Relaxed crystal structures

La2SeS2 (P-3m1), relaxed in r2SCAN:
{"group": "P-3m1", "cell": {"a": 4.68, "c": 7.438}, "sites": [["La", "2d", "1/3", "2/3", 0.2507], ["Se", "1a", 0, 0, 0], ["S", "2d", "1/3", "2/3", 0.6423]]}

La2TeS2 (P-3m1), relaxed in r2SCAN:
{"group": "P-3m1", "cell": {"a": 4.741, "c": 7.845}, "sites": [["La", "2d", "1/3", "2/3", 0.2669], ["S", "2d", "1/3", "2/3", 0.6362], ["Te", "1a", 0, 0, 0]]}

Ba2TeCl2 (P-3m1), relaxed in r2SCAN:
{"group": "P-3m1", "cell": {"a": 5.08, "c": 8.364}, "sites": [["Ba", "2d", "1/3", "2/3", 0.2409], ["Te", "1a", 0, 0, 0], ["Cl", "2d", "1/3", "2/3", 0.6254]]}
